Relaxed structures: I4/mmm WSi2(101) on Cmcm TiSi2(021)

6 cells of WSi2(101) on 3 of TiSi2(021), with [1-1-1] along [31-2]; the film is strained by +3.3% and −3.6% in the plane and +0.5% along its normal. The learned potential PET-MAD placed the film on the substrate, for up to three pairs of terminations. DFT then relaxed up to 6 Å on each side of the interface, with the rest of the substrate held and the rest of the film rigid, and the same atoms of each slab alone.

The interface (96 Si, 24 Ti and 24 W atoms), relaxed in r2SCAN+rVV10:
144
Lattice="5.2836 7.6333 0 -5.2836 7.6333 0 0 0 38.4" pbc="T T F"
Si -0.002 2.652 7.404
Si -1.763 10.286 7.404
Si 1.759 10.286 7.404
Si -3.523 6.154 7.762
Si 0 6.154 7.762
Si 3.522 6.154 7.762
Ti -3.524 8.674 8.455
Ti -0.001 8.674 8.455
Ti 3.521 8.674 8.455
Ti -1.762 4.281 8.68
Ti 1.76 4.281 8.68
Ti -0.001 11.914 8.68
Si -1.76 6.868 9.281
Si 1.762 6.868 9.281
Si 0.001 14.501 9.281
Si -0.001 2.443 9.711
Si -1.762 10.077 9.711
Si 1.76 10.077 9.711
Si -0.002 4.677 10.507
Si -1.763 12.31 10.507
Si 1.759 12.31 10.507
Si -3.52 7.742 10.909
Si 0.002 7.742 10.909
Si 3.524 7.742 10.909
Ti -1.762 2.666 11.579
Ti 1.76 2.666 11.579
Ti -0.001 10.3 11.579
Ti -1.762 5.973 11.845
Ti 1.761 5.973 11.845
Ti 0 13.607 11.845
Si 0 0.902 12.465
Si -1.761 8.536 12.465
Si 1.761 8.536 12.465
Si 0 4.025 12.831
Si -1.761 11.659 12.831
Si 1.761 11.659 12.831
Si -3.522 6.251 13.671
Si 0 6.251 13.671
Si 3.522 6.251 13.671
Si -0.014 9.382 14.047
Si -3.516 9.366 14.062
Si 3.525 9.374 14.054
Ti -1.747 4.314 14.697
Ti 1.742 4.291 14.708
Ti -0.011 11.975 14.69
Ti -1.759 7.613 14.996
Ti 1.727 7.62 14.968
Ti 0.016 15.23 14.971
Si 1.735 10.224 15.585
Si 0.018 2.505 15.658
Si -1.746 10.174 15.65
Si 3.442 5.678 15.944
Si -3.48 5.715 15.982
Si -0.004 5.687 15.98
Si 3.488 7.946 16.736
Si -3.497 7.919 16.91
Si 0.013 7.895 16.866
Si -1.781 3.381 17.192
Si -0.032 11.108 17.23
Si 1.817 3.309 17.299
Ti -0.105 13.665 17.655
Ti 1.666 5.859 17.846
Ti -1.613 6.051 17.904
Ti 1.74 9.332 18
Ti -0.057 1.49 18.219
Ti -1.663 9.307 18.185
Si 1.841 12.101 18.567
Si -0.035 3.898 18.687
Si -1.718 11.935 18.82
Si 3.298 7.272 18.982
Si -3.67 7.001 19.142
Si 0.425 7.572 19.228
Si -3.252 9.935 20.235
Si -1.673 7.61 20.344
Si 2.921 9.091 20.325
Si -0.514 13.75 20.332
Si 0.227 5.246 20.429
Si 1.049 11.286 20.491
W -0.332 2.764 21.211
W -2.152 5.267 21.32
W 2.269 6.561 21.283
W 0.467 9.03 21.26
W -1.276 11.548 21.322
W -3.959 7.76 21.427
Si 1.66 4.146 22.16
Si 4.262 8 22.217
Si -0.155 6.742 22.309
Si -1.919 9.243 22.266
Si 2.562 10.56 22.273
Si 0.749 13.042 22.314
Si -0.747 4.345 23.222
Si 3.628 5.616 23.216
Si 1.881 8.164 23.217
Si 0.971 1.836 23.252
Si -2.526 6.87 23.276
Si 0.11 10.682 23.286
W 1.25 5.8 24.237
W 3.888 9.624 24.24
W -2.277 10.893 24.246
W -0.508 8.348 24.259
W 2.136 12.151 24.261
W 0.361 14.701 24.267
Si 0.623 3.448 25.233
Si -1.133 5.978 25.245
Si 3.261 7.257 25.227
Si -2.907 8.537 25.239
Si 1.506 9.793 25.243
Si -0.265 12.352 25.236
Si -0.025 1.064 26.24
Si -1.787 3.608 26.24
Si 2.616 4.88 26.24
Si -3.548 6.153 26.24
Si 0.855 7.425 26.24
Si -0.906 9.969 26.24
W 0.232 5.069 27.209
W -1.529 7.614 27.209
W 2.874 8.886 27.209
W -3.29 10.158 27.209
W 1.113 11.431 27.209
W -0.649 13.975 27.209
Si -0.391 2.717 28.226
Si -2.152 5.261 28.226
Si 2.251 6.534 28.226
Si -3.913 7.806 28.226
Si 0.49 9.078 28.226
Si -1.271 11.623 28.226
Si 1.615 4.16 29.232
Si -0.147 6.705 29.232
Si 4.256 7.977 29.232
Si -1.908 9.249 29.232
Si 2.495 10.521 29.232
Si 0.734 13.066 29.232
W 0.99 1.805 30.125
W -0.771 4.349 30.125
W 3.632 5.622 30.125
W -2.533 6.894 30.125
W 1.87 8.166 30.125
W 0.109 10.711 30.125
Si -1.384 2.003 31.106
Si -3.145 4.548 31.106
Si 1.258 5.82 31.106
Si -4.906 7.092 31.106
Si -0.504 8.364 31.106
Si -2.265 10.909 31.106

The strained slab of I4/mmm WSi2(101) alone (48 Si and 24 W atoms), relaxed in r2SCAN+rVV10:
72
Lattice="5.2836 7.6333 0 -5.2836 7.6333 0 0 0 24" pbc="T T F"
Si 0.18 5.056 6.6
Si -1.581 7.601 6.6
Si 2.822 8.873 6.6
Si -3.342 10.145 6.6
Si 1.061 11.417 6.6
Si -0.7 13.962 6.6
W -0.432 2.719 7.586
W -2.193 5.263 7.586
W 2.21 6.536 7.586
W -3.954 7.808 7.586
W 0.449 9.08 7.586
W -1.312 11.625 7.586
Si 1.601 4.188 8.459
Si -0.16 6.732 8.459
Si 4.243 8.004 8.459
Si -1.921 9.277 8.459
Si 2.482 10.549 8.459
Si 0.72 13.093 8.459
Si 0.968 1.817 9.5
Si -0.793 4.361 9.5
Si 3.61 5.633 9.5
Si -2.555 6.906 9.5
Si 1.849 8.178 9.5
Si 0.087 10.722 9.5
W 1.211 5.815 10.514
W -0.551 8.359 10.514
W 3.852 9.631 10.514
W -2.312 10.904 10.514
W 2.091 12.176 10.514
W 0.33 14.72 10.514
Si 0.577 3.448 11.491
Si -1.184 5.993 11.491
Si 3.219 7.265 11.491
Si -2.946 8.537 11.491
Si 1.457 9.809 11.491
Si -0.304 12.354 11.491
Si -0.063 1.073 12.498
Si -1.825 3.618 12.498
Si 2.579 4.89 12.498
Si -3.586 6.162 12.498
Si 0.817 7.435 12.498
Si -0.944 9.979 12.498
W 0.194 5.079 13.466
W -1.567 7.624 13.466
W 2.836 8.896 13.466
W -3.328 10.168 13.466
W 1.075 11.441 13.466
W -0.687 13.985 13.466
Si -0.429 2.727 14.484
Si -2.19 5.271 14.484
Si 2.213 6.544 14.484
Si -3.951 7.816 14.484
Si 0.452 9.088 14.484
Si -1.309 11.632 14.484
Si 1.577 4.17 15.489
Si -0.185 6.715 15.489
Si 4.218 7.987 15.489
Si -1.946 9.259 15.489
Si 2.457 10.531 15.489
Si 0.696 13.076 15.489
W 0.952 1.815 16.383
W -0.809 4.359 16.383
W 3.594 5.632 16.383
W -2.571 6.904 16.383
W 1.833 8.176 16.383
W 0.071 10.72 16.383
Si 1.22 5.83 17.364
Si -0.541 8.374 17.364
Si 3.862 9.647 17.364
Si -2.303 10.919 17.364
Si 2.1 12.191 17.364
Si 0.339 14.736 17.364
